Relaxed point defects in CdZnTe2 (I-42d)

Each is one defect in a periodic cell, named by the atoms that it adds and removes. Nearby atoms may have rearranged, and its site needn't be the most stable one. Unless it was free, the lattice is the bulk crystal's, which may come from another functional.

Te in place of one Zn atom (Cd24Te49Zn23, charge +2), relaxed in r2SCAN:
96
Lattice="-9.5333 -9.5333 -6.2778 9.5333 -9.5333 -6.2778 6.3555 -6.3555 12.5557" pbc="T T T"
Te 1.761 -17.476 -11.026
Cd 0.102 -15.782 -9.526
Te 1.759 -20.66 -8.044
Te -4.787 -14.127 -7.862
Te 1.601 -14.119 -7.842
Cd 3.273 -15.811 -6.354
Te 0.006 -19.07 -6.279
Zn -6.368 -12.697 -6.291
Zn -0.001 -12.693 -6.276
Zn 6.36 -12.726 -6.308
Cd 3.171 -9.568 -6.282
Cd -3.255 -15.806 -6.21
Te 4.953 -20.659 -4.715
Te -1.429 -14.29 -4.707
Te 4.947 -14.28 -4.692
Te -4.897 -11.131 -4.735
Te 1.427 -11.127 -4.701
Te 7.79 -11.12 -4.74
Te -1.429 -7.953 -4.706
Te 4.903 -7.933 -4.732
Te 1.6 -17.321 -4.519
Zn 6.359 -15.908 -3.151
Cd 9.454 -12.815 -3.243
Cd 3.161 -12.717 -3.152
Zn 6.26 -9.614 -3.236
Zn -6.244 -9.442 -3.239
Cd -3.154 -6.34 -3.163
Cd -3.173 -12.693 -3.119
Zn -0.003 -9.536 -3.137
Cd 3.161 -6.359 -3.133
Cd 3.287 -19.157 -3.035
Zn -0.077 -15.798 -3.041
Te 7.794 -7.936 -1.768
Te 4.776 -23.674 -1.574
Te 7.946 -14.48 -1.562
Te -1.581 -10.965 -1.567
Te 4.749 -10.963 -1.57
Te -4.738 -8.099 -1.571
Te 1.583 -8.106 -1.578
Te -1.581 -4.614 -1.575
Te -1.581 -17.326 -1.538
Te 4.782 -17.302 -1.545
Te 1.598 -14.44 -1.538
Cd 6.264 -12.795 -0.072
Zn 3.206 -22.258 0.001
Cd 6.384 -19.063 -0.004
Zn -3.174 -15.889 0.034
Zn 3.164 -15.906 0.024
Zn 9.54 -15.912 0.01
Cd -0.013 -12.693 0.025
Zn -3.147 -9.531 0.002
Zn 3.14 -9.536 -0.006
Cd -0.009 -6.37 -0.017
Te 1.765 -4.788 1.541
Te 4.601 -20.631 1.552
Te 1.742 -17.484 1.582
Te 8.109 -17.479 1.576
Te -1.736 -14.301 1.576
Te 4.591 -14.321 1.591
Te 10.974 -14.319 1.574
Te 1.748 -11.121 1.576
Te -1.738 -7.945 1.572
Te 4.586 -7.946 1.558
Te 7.933 -11.28 1.763
Zn 3.179 -19.058 3.147
Zn 9.562 -19.06 3.124
Cd 0.003 -15.886 3.145
Cd 6.36 -15.906 3.136
Zn 3.165 -12.71 3.141
Cd 0.007 -9.529 3.138
Zn 3.163 -6.357 3.15
Cd 12.736 -15.906 3.16
Zn 9.611 -12.808 3.227
Zn -3.152 -12.718 3.152
Cd 6.241 -9.449 3.253
Te 4.772 -17.641 4.706
Te 11.128 -17.636 4.707
Te 7.931 -14.163 4.729
Te 1.593 -14.147 4.703
Te -1.581 -11.269 4.702
Te 4.744 -11.3 4.74
Te 11.121 -11.284 4.736
Te 1.59 -7.788 4.71
Te 4.796 -4.949 4.693
Cd -3.166 -15.892 6.246
Zn 0.025 -12.691 6.249
Cd 3.201 -15.874 6.256
Zn 6.357 -12.715 6.302
Cd 3.171 -9.519 6.295
Cd 9.532 -9.542 6.32
Cd 3.264 -3.269 6.349
Te 1.437 -11.126 7.845
Te 7.781 -11.125 7.857
Te 4.927 -7.947 7.852
Zn 6.356 -9.532 9.421
Te 7.945 -8.101 10.977

One Zn vacancy (Cd24Te48Zn23, charge -2), relaxed in r2SCAN:
95
Lattice="-9.5333 -9.5333 -6.2778 9.5333 -9.5333 -6.2778 6.3555 -6.3555 12.5557" pbc="T T T"
Te 1.739 -17.484 -10.959
Cd -0.098 -15.968 -9.349
Te 1.499 -20.38 -7.761
Te -4.767 -14.154 -7.848
Te 1.579 -14.181 -7.849
Zn -0.003 -12.75 -6.279
Zn 6.362 -12.687 -6.25
Cd -3.18 -9.55 -6.281
Cd 3.163 -9.538 -6.277
Cd 3.099 -15.954 -6.17
Cd 9.518 -9.53 -6.241
Te 1.309 -17.563 -4.797
Te 4.88 -20.656 -4.713
Te -1.434 -14.331 -4.716
Te 4.917 -14.299 -4.719
Te -4.916 -11.139 -4.718
Te 1.424 -11.139 -4.705
Te 7.783 -11.12 -4.679
Te -1.446 -7.951 -4.696
Te 4.909 -7.939 -4.728
Cd 3.098 -18.972 -3.213
Zn 0.095 -15.935 -3.192
Cd -3.171 -12.748 -3.161
Zn 6.359 -15.856 -3.122
Cd 3.204 -12.7 -3.116
Cd 9.628 -12.634 -3.074
Zn -6.411 -9.639 -3.097
Zn -0.003 -9.547 -3.128
Zn 6.399 -9.431 -3.097
Cd -3.21 -6.377 -3.106
Cd 3.176 -6.353 -3.149
Te 4.761 -23.681 -1.568
Te -1.586 -17.325 -1.605
Te 4.766 -17.322 -1.576
Te 1.594 -14.448 -1.563
Te 7.946 -14.418 -1.578
Te -1.607 -10.974 -1.567
Te 4.796 -10.961 -1.567
Te -4.808 -8.109 -1.562
Te 1.591 -8.105 -1.566
Te -1.602 -4.609 -1.566
Te 8.022 -8.219 -1.486
Cd 12.638 -12.643 -0.11
Cd 6.42 -6.433 -0.099
Cd 6.346 -19.067 -0.001
Zn 3.18 -15.888 -0.003
Zn 9.522 -15.853 -0.01
Cd 0 -12.716 -0.003
Zn -3.221 -9.537 0
Zn 3.219 -9.533 0.002
Cd -0.006 -6.359 0.006
Zn 3.178 -3.191 -0.005
Cd 6.424 -12.648 0.096
Te 8.215 -11.044 1.473
Te 4.609 -20.665 1.562
Te 1.732 -17.486 1.559
Te 8.104 -17.476 1.563
Te -1.763 -14.307 1.564
Te 4.608 -14.298 1.566
Te 10.953 -14.272 1.56
Te 1.747 -11.121 1.569
Te 4.647 -7.956 1.572
Te -1.764 -7.945 1.569
Te 1.739 -4.771 1.568
Zn 3.168 -19.081 3.127
Cd -0.014 -15.899 3.132
Cd 6.345 -15.892 3.132
Cd 12.682 -15.868 3.117
Zn -3.213 -12.699 3.12
Zn 3.175 -12.721 3.145
Zn 9.423 -12.666 3.087
Cd 6.436 -9.634 3.065
Cd -0.007 -9.534 3.135
Zn 3.201 -6.37 3.114
Zn 9.505 -19.085 3.16
Te 4.766 -17.647 4.702
Te 11.116 -17.639 4.704
Te 1.578 -14.152 4.71
Te 7.922 -14.155 4.717
Te -1.595 -11.289 4.703
Te 4.758 -11.274 4.705
Te 11.113 -11.281 4.666
Te 1.582 -7.779 4.701
Te 4.757 -4.927 4.711
Cd 9.53 -9.541 6.228
Zn 6.365 -6.382 6.24
Zn -0.026 -12.736 6.299
Zn 6.332 -12.717 6.279
Zn 12.681 -12.689 6.253
Cd 3.162 -9.538 6.273
Te 7.779 -11.118 7.837
Te 4.913 -7.941 7.841
Te 1.42 -11.127 7.851
Zn 6.339 -9.535 9.413
Te 7.928 -8.102 10.991

One Cd vacancy (Cd23Te48Zn24, charge -2), relaxed in r2SCAN:
95
Lattice="-9.5333 -9.5333 -6.2778 9.5333 -9.5333 -6.2778 6.3555 -6.3555 12.5557" pbc="T T T"
Te 1.62 -17.635 -11.165
Cd 0.096 -15.986 -9.531
Te 1.587 -20.49 -7.891
Te 1.579 -14.165 -7.883
Te -4.775 -14.144 -7.854
Zn 0.007 -19.062 -6.32
Cd 3.183 -15.88 -6.291
Zn 0.005 -12.734 -6.305
Zn 6.425 -12.634 -6.188
Te 7.912 -10.969 -4.866
Te 4.918 -20.661 -4.709
Te 1.426 -17.472 -4.716
Te -1.445 -14.304 -4.721
Te 4.925 -14.296 -4.713
Te -4.952 -11.126 -4.725
Te 1.432 -11.132 -4.723
Te -1.444 -7.951 -4.713
Te 4.947 -7.949 -4.725
Cd -3.209 -12.702 -3.164
Cd 9.44 -12.623 -3.241
Zn 6.416 -9.628 -3.221
Zn -6.421 -9.432 -3.232
Cd 3.204 -6.376 -3.167
Cd 3.172 -19.071 -3.15
Zn -0.017 -15.89 -3.145
Zn 6.348 -15.884 -3.133
Cd 3.179 -12.722 -3.141
Zn -0.005 -9.542 -3.143
Cd -3.17 -6.328 -3.117
Te -1.598 -17.323 -1.566
Te 4.759 -17.326 -1.561
Te 1.576 -14.457 -1.566
Te 7.96 -14.443 -1.589
Te -1.6 -10.972 -1.571
Te 4.767 -10.97 -1.583
Te -4.779 -8.098 -1.59
Te 1.581 -8.1 -1.574
Te 7.949 -8.11 -1.613
Te -1.585 -4.585 -1.563
Te 4.921 -23.796 -1.409
Zn 3.254 -22.306 -0.091
Zn 3.1 -3.124 -0.095
Cd 6.355 -19.094 0.007
Zn 3.155 -15.905 0.014
Zn 9.54 -15.875 -0.002
Cd -0.038 -12.732 0.027
Cd 6.355 -12.717 -0.016
Cd 12.687 -12.686 -0.024
Zn -3.208 -9.527 -0.007
Zn 3.171 -9.548 -0.011
Cd 6.364 -6.378 -0.049
Cd -0.003 -6.329 0.002
Te 4.614 -20.685 1.566
Te 1.72 -17.471 1.595
Te 8.106 -17.478 1.565
Te -1.76 -14.306 1.61
Te 4.606 -14.302 1.567
Te 10.989 -14.31 1.577
Te 1.738 -11.129 1.569
Te 8.104 -11.118 1.554
Te -1.752 -7.945 1.565
Te 4.603 -7.945 1.56
Te 1.738 -4.743 1.567
Zn 3.18 -19.098 3.114
Cd 6.359 -15.895 3.138
Zn 9.544 -12.71 3.124
Cd 6.35 -9.537 3.132
Zn 3.159 -6.336 3.121
Zn 9.561 -19.059 3.156
Cd -0.098 -15.985 3.245
Cd 12.804 -15.789 3.236
Zn -3.28 -12.767 3.217
Zn 3.156 -12.732 3.158
Cd -0.022 -9.546 3.157
Te 4.758 -17.638 4.7
Te 11.157 -17.631 4.703
Te 1.556 -14.146 4.708
Te 7.948 -14.146 4.706
Te -1.594 -11.296 4.712
Te 4.76 -11.28 4.712
Te 11.126 -11.281 4.704
Te 1.592 -7.787 4.704
Te 4.765 -4.93 4.713
Cd 3.144 -15.891 6.269
Cd 9.569 -15.898 6.269
Zn 6.361 -12.711 6.288
Cd 3.186 -9.514 6.316
Cd 9.54 -9.542 6.28
Zn 6.348 -6.361 6.314
Zn -0.07 -12.775 6.365
Te 1.424 -11.127 7.846
Te 7.79 -11.123 7.855
Te 4.93 -7.944 7.887
Zn 6.462 -9.478 9.493
Te 7.785 -7.983 11.151
